Relaxed point defects in PdSi15Ta48 (P1)

Each is one defect in a periodic cell, named by the atoms that it adds and removes. Nearby atoms may have rearranged, and its site needn't be the most stable one. Unless it was free, the lattice is the bulk crystal's, which may come from another functional.

Si in place of one Ta atom (PdSi16Ta47), relaxed in r2SCAN:
64
Lattice="0 0 10.3871 0 -10.1682 -5.1935 10.1682 0 5.1935" pbc="T T T"
Ta 2.737 -9.105 -2.726
Si 0.462 -7.945 -2.427
Ta 5.458 -9.518 -1.219
Si 2.857 -9.709 -0.168
Si 2.224 -5.543 -0.176
Ta 1.052 -7.826 0.128
Ta 4.031 -7.427 0.125
Ta 3.424 -3.578 1.135
Ta 1.68 -1.553 1.148
Ta 0.372 -4.445 1.223
Ta 9.564 -9.81 1.337
Ta 8.687 -6.737 1.441
Ta 5.734 -5.453 1.372
Ta 6.626 -8.47 1.467
Ta 2.773 -9.132 2.446
Si 5.542 -2.85 2.437
Ta 2.343 -6.139 2.456
Ta 7.817 -4.016 2.726
Si 0.518 -7.953 2.796
Si 4.622 -7.309 2.763
Ta 3.559 -1.671 3.731
Ta 4.44 -4.709 3.826
Ta 1.521 -3.431 3.752
Ta 0.642 -0.368 3.807
Ta 9.808 -5.723 3.947
Ta 5.456 -9.513 3.978
Ta 6.762 -6.608 4.041
Ta 8.505 -8.649 4.051
Si 2.811 -9.705 5.062
Si 2.198 -5.583 5.051
Ta 6.149 -2.731 5.067
Ta 9.108 -2.358 5.078
Pd 1.051 -7.843 5.291
Ta 4.028 -7.445 5.349
Si 7.946 -4.641 5.354
Si 7.321 -0.444 5.364
Ta 3.411 -3.563 6.325
Ta 1.663 -1.506 6.338
Ta 0.364 -4.381 6.423
Ta 4.72 -0.633 6.421
Ta 9.534 -9.784 6.576
Ta 5.737 -5.47 6.56
Ta 6.616 -8.479 6.657
Ta 8.7 -6.758 6.676
Si 5.539 -2.853 7.627
Si 9.709 -2.23 7.632
Ta 2.328 -6.155 7.663
Ta 7.81 -4.018 7.911
Ta 7.437 -1.049 7.932
Si 4.627 -7.307 7.959
Ta 1.523 -3.399 8.927
Ta 3.575 -1.663 8.944
Ta 4.446 -4.715 9.008
Ta 0.636 -0.374 9.035
Ta 8.511 -8.645 9.249
Ta 9.81 -5.703 9.157
Ta 6.774 -6.62 9.251
Ta 9.107 -2.33 10.248
Ta 6.138 -2.72 10.255
Si 7.942 -4.615 10.542
Si 7.314 -0.445 10.559
Ta 4.712 -0.637 11.61
Si 9.697 -2.21 12.831
Ta 7.425 -1.041 13.124

Si in place of one Pd atom (Si16Ta48), relaxed in r2SCAN:
64
Lattice="0 0 10.3871 0 -10.1682 -5.1935 10.1682 0 5.1935" pbc="T T T"
Ta 2.734 -9.112 -2.722
Si 0.457 -7.939 -2.434
Ta 5.453 -9.53 -1.222
Si 2.854 -9.713 -0.158
Si 2.23 -5.543 -0.158
Ta 1.058 -7.819 0.129
Ta 4.026 -7.436 0.129
Ta 3.414 -3.565 1.139
Ta 1.67 -1.522 1.139
Ta 0.369 -4.446 1.226
Ta 9.528 -9.8 1.375
Ta 5.724 -5.455 1.375
Ta 6.604 -8.5 1.462
Ta 8.647 -6.755 1.462
Si 5.541 -2.855 2.438
Ta 2.734 -9.112 2.472
Ta 2.35 -6.144 2.472
Ta 7.817 -4.028 2.726
Si 0.457 -7.939 2.759
Si 4.627 -7.316 2.759
Ta 1.52 -3.416 3.736
Ta 3.563 -1.671 3.735
Ta 4.444 -4.716 3.823
Ta 0.64 -0.371 3.823
Ta 5.453 -9.53 3.971
Ta 9.799 -5.726 3.971
Ta 8.498 -8.649 4.059
Ta 6.754 -6.606 4.059
Si 2.854 -9.713 5.035
Si 2.23 -5.543 5.035
Ta 6.142 -2.735 5.069
Ta 9.11 -2.352 5.069
Ta 1.058 -7.819 5.322
Ta 4.026 -7.436 5.322
Si 7.938 -4.629 5.356
Si 7.314 -0.459 5.356
Ta 3.414 -3.565 6.332
Ta 1.67 -1.522 6.332
Ta 0.369 -4.445 6.42
Ta 4.715 -0.642 6.42
Ta 9.528 -9.8 6.568
Ta 5.724 -5.455 6.568
Ta 6.604 -8.5 6.655
Ta 8.647 -6.755 6.656
Si 5.541 -2.855 7.632
Si 9.711 -2.232 7.632
Ta 2.351 -6.144 7.666
Ta 7.818 -4.028 7.919
Ta 7.435 -1.06 7.919
Si 4.627 -7.316 7.953
Ta 1.521 -3.416 8.929
Ta 3.563 -1.671 8.929
Ta 4.444 -4.716 9.017
Ta 0.64 -0.371 9.017
Ta 9.799 -5.726 9.165
Ta 8.498 -8.649 9.253
Ta 6.754 -6.606 9.253
Ta 6.142 -2.735 10.262
Ta 9.11 -2.352 10.263
Si 7.938 -4.628 10.55
Si 7.314 -0.459 10.549
Ta 4.715 -0.642 11.613
Si 9.711 -2.232 12.826
Ta 7.435 -1.06 13.113

One Ta vacancy (PdSi15Ta47), relaxed in r2SCAN:
63
Lattice="0 0 10.3871 0 -10.1682 -5.1935 10.1682 0 5.1935" pbc="T T T"
Ta 2.908 -9.147 -2.79
Pd 0.633 -7.975 -2.206
Ta 5.446 -9.517 -1.218
Si 2.765 -9.662 -0.161
Si 2.137 -5.645 -0.171
Ta 3.993 -7.429 0.17
Ta 3.394 -3.571 1.106
Ta 0.356 -4.387 1.216
Ta 1.655 -1.481 1.155
Ta 9.472 -9.799 1.401
Ta 5.724 -5.474 1.362
Ta 6.575 -8.496 1.47
Ta 8.654 -6.755 1.504
Ta 2.318 -6.154 2.445
Si 5.529 -2.866 2.428
Ta 2.761 -9.099 2.454
Ta 7.813 -4.013 2.713
Si 0.473 -7.947 2.77
Si 4.618 -7.293 2.78
Ta 1.516 -3.4 3.721
Ta 3.576 -1.659 3.745
Ta 4.439 -4.72 3.811
Ta 0.65 -0.437 3.805
Ta 5.438 -9.525 3.971
Ta 8.453 -8.68 4.019
Ta 9.788 -5.727 3.955
Ta 6.776 -6.615 4.058
Si 2.854 -9.721 5.005
Si 2.2 -5.54 5
Ta 9.098 -2.327 5.028
Ta 6.129 -2.73 5.053
Ta 4.021 -7.425 5.346
Si 7.944 -4.613 5.349
Ta 1.062 -7.837 5.394
Si 7.292 -0.453 5.353
Ta 3.411 -3.57 6.318
Ta 1.679 -1.516 6.318
Ta 0.364 -4.454 6.43
Ta 4.694 -0.653 6.398
Ta 9.574 -9.769 6.49
Ta 5.747 -5.45 6.565
Ta 6.602 -8.481 6.67
Ta 8.676 -6.739 6.655
Ta 2.424 -6.067 7.597
Si 5.537 -2.859 7.623
Si 9.675 -2.23 7.616
Ta 7.806 -4.033 7.927
Ta 7.414 -1.05 7.921
Si 4.645 -7.278 7.987
Ta 1.529 -3.436 8.943
Ta 3.558 -1.672 8.903
Ta 4.429 -4.698 9.023
Ta 0.63 -0.354 8.995
Ta 9.813 -5.733 9.163
Ta 8.517 -8.656 9.278
Ta 6.773 -6.615 9.259
Ta 6.142 -2.742 10.26
Ta 9.095 -2.363 10.267
Si 7.941 -4.645 10.551
Si 7.311 -0.449 10.557
Ta 4.726 -0.666 11.59
Si 9.717 -2.216 12.809
Ta 7.435 -1.053 13.111

One Si vacancy (PdSi14Ta48), relaxed in r2SCAN:
63
Lattice="0 0 10.3871 0 -10.1682 -5.1935 10.1682 0 5.1935" pbc="T T T"
Ta 2.945 -9.034 -2.754
Pd 0.551 -7.895 -2.502
Ta 5.454 -9.533 -1.234
Si 2.869 -9.68 -0.189
Si 2.23 -5.546 -0.163
Ta 4.065 -7.397 0.101
Ta 1.064 -7.82 0.185
Ta 0.358 -4.444 1.228
Ta 3.4 -3.555 1.156
Ta 1.665 -1.479 1.165
Ta 9.466 -9.81 1.358
Ta 5.7 -5.445 1.378
Ta 6.579 -8.524 1.46
Ta 8.582 -6.764 1.464
Si 5.537 -2.854 2.439
Ta 2.735 -9.103 2.461
Ta 2.339 -6.134 2.486
Ta 7.81 -4.037 2.698
Si 0.435 -7.939 2.765
Si 4.62 -7.308 2.762
Ta 1.514 -3.419 3.749
Ta 3.557 -1.662 3.721
Ta 4.446 -4.709 3.836
Ta 0.672 -0.37 3.811
Ta 5.435 -9.54 3.959
Ta 9.791 -5.715 3.968
Ta 8.492 -8.65 4.056
Ta 6.76 -6.619 4.068
Si 2.858 -9.72 5.018
Si 2.226 -5.549 5.054
Ta 6.138 -2.742 5.064
Ta 9.106 -2.362 5.065
Ta 1.072 -7.847 5.278
Ta 4.02 -7.434 5.322
Si 7.298 -0.469 5.339
Si 7.912 -4.635 5.357
Ta 1.672 -1.514 6.313
Ta 3.419 -3.572 6.355
Ta 4.706 -0.646 6.405
Ta 0.364 -4.506 6.462
Ta 9.537 -9.806 6.556
Ta 5.706 -5.489 6.608
Ta 6.539 -8.484 6.693
Ta 8.633 -6.752 6.651
Si 5.549 -2.829 7.627
Si 9.707 -2.228 7.634
Ta 2.622 -6.192 7.719
Ta 7.805 -4.026 7.916
Ta 7.438 -1.046 7.926
Ta 1.532 -3.437 8.912
Ta 3.552 -1.661 8.909
Ta 0.627 -0.371 9.017
Ta 4.462 -4.629 9.061
Ta 6.604 -6.649 9.18
Ta 9.795 -5.727 9.178
Ta 8.46 -8.632 9.255
Ta 6.15 -2.724 10.264
Ta 9.097 -2.357 10.26
Si 7.898 -4.658 10.513
Si 7.306 -0.432 10.56
Ta 4.723 -0.636 11.611
Si 9.72 -2.249 12.82
Ta 7.437 -1.071 13.103

One Pd vacancy (Si15Ta48), relaxed in r2SCAN:
63
Lattice="0 0 10.3871 0 -10.1682 -5.1935 10.1682 0 5.1935" pbc="T T T"
Ta 2.587 -9.055 -2.669
Ta 5.45 -9.537 -1.233
Si 2.841 -9.714 -0.156
Si 2.211 -5.561 -0.185
Ta 1.026 -7.848 0.102
Ta 4.011 -7.432 0.121
Ta 3.41 -3.559 1.125
Ta 0.367 -4.449 1.205
Ta 1.658 -1.505 1.165
Ta 9.544 -9.767 1.426
Ta 5.719 -5.452 1.369
Ta 6.607 -8.498 1.455
Ta 8.681 -6.77 1.48
Si 5.536 -2.841 2.432
Ta 2.734 -9.117 2.468
Ta 2.345 -6.141 2.46
Ta 7.81 -4.022 2.723
Si 0.47 -7.94 2.772
Si 4.629 -7.314 2.759
Ta 1.527 -3.424 3.724
Ta 3.557 -1.652 3.719
Ta 4.446 -4.714 3.817
Ta 9.807 -5.732 3.932
Ta 0.633 -0.436 3.853
Ta 5.456 -9.526 3.973
Ta 8.644 -8.595 3.983
Ta 6.782 -6.63 4.047
Si 2.224 -5.543 5.026
Si 2.832 -9.702 5.052
Ta 6.145 -2.729 5.067
Ta 9.109 -2.35 5.065
Ta 4.02 -7.434 5.327
Si 7.944 -4.636 5.341
Ta 1.036 -7.801 5.374
Si 7.334 -0.449 5.35
Ta 3.413 -3.579 6.336
Ta 1.672 -1.532 6.342
Ta 0.362 -4.459 6.424
Ta 4.717 -0.64 6.415
Ta 9.549 -9.799 6.575
Ta 5.727 -5.47 6.565
Ta 6.623 -8.483 6.651
Ta 8.668 -6.748 6.651
Ta 2.341 -6.173 7.646
Si 5.537 -2.851 7.635
Si 9.702 -2.257 7.628
Ta 7.807 -4.037 7.915
Ta 7.443 -1.054 7.909
Si 4.615 -7.342 7.95
Ta 1.527 -3.409 8.923
Ta 3.563 -1.659 8.937
Ta 4.435 -4.722 9.013
Ta 0.627 -0.367 9.03
Ta 6.749 -6.609 9.249
Ta 9.808 -5.72 9.162
Ta 8.506 -8.643 9.262
Ta 6.15 -2.715 10.265
Ta 9.1 -2.362 10.26
Si 7.353 -0.415 10.514
Si 7.94 -4.643 10.554
Ta 4.705 -0.599 11.633
Si 9.711 -2.236 12.825
Ta 7.44 -1.048 13.085
